Relaxed surfaces of Al3Te2Be2As3 (R3m)

Miller indices refer to the conventional cell with roughly a = 4.0 Å, c = 49.2 Å. A slab's termination, or an adsorbate's site, needn't be the most stable one. Unless it was free, the lattice is the bulk crystal's, which may come from another functional.

A (11-20) slab with N added as an adsorbate (12 Al, 12 As, 8 Be, 1 N and 8 Te atoms, net moment 1 μB), relaxed in RPBE with the first 20 atoms held:
41
Lattice="7.053 0 0 2.351 16.5986 0 0 0 20.3681" pbc="T T F"
As 2.371 9.15 5.641
As 7.088 12.489 5.637
As 4.745 15.807 5.613
Te 7.011 2.685 5.718
Te 4.646 5.98 5.742
Al 0.29 0.138 6.425
Be 4.911 3.726 6.391
Be 2.541 7.066 6.371
Al 7.323 10.116 6.417
Al 4.968 13.433 6.407
Be 1.061 3.49 7.812
Be 5.763 6.785 7.838
Al 3.379 9.84 7.794
Al 8.09 13.185 7.797
Al 5.739 16.52 7.771
Te 1.063 5.93 7.932
Te 3.418 2.651 7.957
As 5.752 9.046 7.962
As 3.406 12.387 7.97
As 8.11 15.733 7.987
Te 6.978 2.621 9.935
Te 4.582 5.89 9.921
As 2.207 9.052 9.916
As 6.916 12.503 9.932
As 4.637 15.756 9.918
Al 6.935 10 9.988
Be 4.598 3.416 10.083
Be 2.229 6.771 10.055
Al 4.525 13.242 10.057
Al 9.298 16.47 10.095
N 8.108 15.719 11.286
Al 3.559 10.419 11.442
Be 1.491 3.612 11.495
Be 6.114 6.899 11.484
Al 8.207 13.784 11.643
Al 6.321 16.386 11.641
As 5.619 9.05 11.886
Te 3.581 2.535 12.123
Te 1.168 5.92 12.149
As 3.415 12.72 12.226
As 7.634 15.392 13.404

A (11-20) slab with N added as an adsorbate (12 Al, 12 As, 8 Be, 1 N and 8 Te atoms, net moment 1 μB), relaxed in RPBE with the first 20 atoms held:
41
Lattice="7.053 0 0 2.351 16.5986 0 0 0 20.3681" pbc="T T F"
As 2.371 9.15 5.641
As 7.088 12.489 5.637
As 4.745 15.807 5.613
Te 7.011 2.685 5.718
Te 4.646 5.98 5.742
Al 0.29 0.138 6.425
Be 4.911 3.726 6.391
Be 2.541 7.066 6.371
Al 7.323 10.116 6.417
Al 4.968 13.433 6.407
Be 1.061 3.49 7.812
Be 5.763 6.785 7.838
Al 3.379 9.84 7.794
Al 8.09 13.185 7.797
Al 5.739 16.52 7.771
Te 1.063 5.93 7.932
Te 3.418 2.651 7.957
As 5.752 9.046 7.962
As 3.406 12.387 7.97
As 8.11 15.733 7.987
Te 6.952 2.646 9.908
Te 4.599 5.918 9.946
As 6.945 12.424 9.903
As 4.585 15.73 9.875
Be 4.589 3.476 10.047
Be 2.233 6.808 10.04
As 2.212 9.075 9.953
Al 6.879 9.89 10.041
Al 4.56 13.184 10.085
Al 9.271 16.515 10.093
Al 3.836 0.115 11.426
N 5.626 9.647 11.368
Be 1.415 3.685 11.471
Al 3.827 10.161 11.492
Al 8.517 13.438 11.478
Be 5.997 6.724 11.774
Te 3.505 2.653 12.147
Te 1.181 5.93 12.163
As 3.58 12.527 12.273
As 8.288 15.811 12.259
As 5.204 8.525 12.847

A (11-20) slab with N added as an adsorbate (12 Al, 12 As, 8 Be, 1 N and 8 Te atoms, net moment 0.9 μB), relaxed in RPBE with the first 20 atoms held:
41
Lattice="7.053 0 0 2.351 16.5986 0 0 0 20.3681" pbc="T T F"
As 2.371 9.15 5.641
As 7.088 12.489 5.637
As 4.745 15.807 5.613
Te 7.011 2.685 5.718
Te 4.646 5.98 5.742
Al 0.29 0.138 6.425
Be 4.911 3.726 6.391
Be 2.541 7.066 6.371
Al 7.323 10.116 6.417
Al 4.968 13.433 6.407
Be 1.061 3.49 7.812
Be 5.763 6.785 7.838
Al 3.379 9.84 7.794
Al 8.09 13.185 7.797
Al 5.739 16.52 7.771
Te 1.063 5.93 7.932
Te 3.418 2.651 7.957
As 5.752 9.046 7.962
As 3.406 12.387 7.97
As 8.11 15.733 7.987
Te 4.59 5.99 9.926
As 2.238 9.064 9.902
As 6.953 12.376 9.894
As 4.633 15.759 9.906
Te 6.874 2.684 9.99
Be 2.231 6.801 10.042
Al 6.905 9.84 10.072
Al 4.585 13.204 10.065
Al 9.291 16.547 10.112
Be 4.337 3.505 10.179
N 3.135 3.255 11.217
Be 1.654 3.835 11.271
Al 3.835 10.099 11.445
Al 8.568 13.369 11.438
Be 6.095 7.058 11.49
Al 6.219 16.508 11.65
Te 1.146 6.031 12.123
As 5.929 9.141 12.234
As 3.624 12.449 12.229
As 8.403 15.689 12.276
Te 3.271 2.142 12.955

A (11-20) slab with N added as an adsorbate (12 Al, 12 As, 8 Be, 1 N and 8 Te atoms, net moment 0.7 μB), relaxed in RPBE with the first 20 atoms held:
41
Lattice="7.053 0 0 2.351 16.5986 0 0 0 20.3681" pbc="T T F"
As 2.371 9.15 5.641
As 7.088 12.489 5.637
As 4.745 15.807 5.613
Te 7.011 2.685 5.718
Te 4.646 5.98 5.742
Al 0.29 0.138 6.425
Be 4.911 3.726 6.391
Be 2.541 7.066 6.371
Al 7.323 10.116 6.417
Al 4.968 13.433 6.407
Be 1.061 3.49 7.812
Be 5.763 6.785 7.838
Al 3.379 9.84 7.794
Al 8.09 13.185 7.797
Al 5.739 16.52 7.771
Te 1.063 5.93 7.932
Te 3.418 2.651 7.957
As 5.752 9.046 7.962
As 3.406 12.387 7.97
As 8.11 15.733 7.987
Te 7.004 2.671 9.899
As 2.222 9.045 9.904
As 6.938 12.412 9.909
As 4.654 15.778 9.904
Te 4.534 5.839 9.987
Be 2.197 6.77 10.045
Al 6.885 9.87 10.077
Al 4.568 13.24 10.072
Al 9.332 16.528 10.107
Be 4.527 3.283 10.185
N 4.01 2.19 11.239
Al 3.943 0.341 11.368
Al 3.754 10.189 11.436
Be 5.971 7.09 11.474
Al 8.479 13.508 11.472
Be 1.135 3.772 11.702
Te 1.029 6.078 12.149
As 5.838 9.174 12.201
As 3.546 12.536 12.227
As 8.314 15.858 12.263
Te 2.798 2.461 12.912

A (11-20) slab with N added as an adsorbate (12 Al, 12 As, 8 Be, 1 N and 8 Te atoms, net moment 1 μB), relaxed in RPBE with the first 20 atoms held:
41
Lattice="7.053 0 0 2.351 16.5986 0 0 0 20.3681" pbc="T T F"
As 2.371 9.15 5.641
As 7.088 12.489 5.637
As 4.745 15.807 5.613
Te 7.011 2.685 5.718
Te 4.646 5.98 5.742
Al 0.29 0.138 6.425
Be 4.911 3.726 6.391
Be 2.541 7.066 6.371
Al 7.323 10.116 6.417
Al 4.968 13.433 6.407
Be 1.061 3.49 7.812
Be 5.763 6.785 7.838
Al 3.379 9.84 7.794
Al 8.09 13.185 7.797
Al 5.739 16.52 7.771
Te 1.063 5.93 7.932
Te 3.418 2.651 7.957
As 5.752 9.046 7.962
As 3.406 12.387 7.97
As 8.11 15.733 7.987
As 1.993 8.981 9.661
Te 7.008 2.592 9.934
As 6.961 12.334 9.896
As 4.621 15.653 9.88
Be 4.661 3.438 10.105
Te 4.768 5.893 10.125
Al 6.76 9.809 10.118
Al 4.587 13.104 10.082
Al 9.311 16.453 10.103
Be 2.867 7.021 11.275
N 2.88 8.597 11.253
Al 3.894 0 11.436
Be 1.485 3.581 11.536
Al 8.564 13.281 11.486
Be 6.371 6.977 11.647
Al 4.061 9.853 11.808
Te 3.58 2.536 12.168
As 3.633 12.317 12.229
As 8.349 15.67 12.255
As 6.288 9.085 12.408
Te 1.217 5.713 12.516

A (11-20) slab (12 Al, 12 As, 8 Be and 8 Te atoms), relaxed in RPBE with the first 20 atoms held:
40
Lattice="7.053 0 0 2.351 16.5986 0 0 0 20.3681" pbc="T T F"
As 2.371 9.15 5.641
As 7.088 12.489 5.637
As 4.745 15.807 5.613
Te 7.011 2.685 5.718
Te 4.646 5.98 5.742
Al 0.29 0.138 6.425
Be 4.911 3.726 6.391
Be 2.541 7.066 6.371
Al 7.323 10.116 6.417
Al 4.968 13.433 6.407
Be 1.061 3.49 7.812
Be 5.763 6.785 7.838
Al 3.379 9.84 7.794
Al 8.09 13.185 7.797
Al 5.739 16.52 7.771
Te 1.063 5.93 7.932
Te 3.418 2.651 7.957
As 5.752 9.046 7.962
As 3.406 12.387 7.97
As 8.11 15.733 7.987
Te 6.946 2.653 9.91
Te 4.59 5.927 9.935
As 2.225 9.045 9.907
As 6.933 12.388 9.898
As 4.588 15.734 9.881
Be 2.238 6.783 10.029
Be 4.589 3.488 10.056
Al 6.905 9.839 10.075
Al 4.564 13.186 10.069
Al 9.272 16.524 10.094
Al 3.823 0.141 11.44
Be 1.389 3.722 11.477
Be 6.071 7.06 11.496
Al 3.797 10.114 11.451
Al 8.497 13.441 11.453
Te 1.124 5.976 12.127
Te 3.49 2.685 12.152
As 5.896 9.144 12.227
As 3.558 12.488 12.227
As 8.28 15.812 12.251
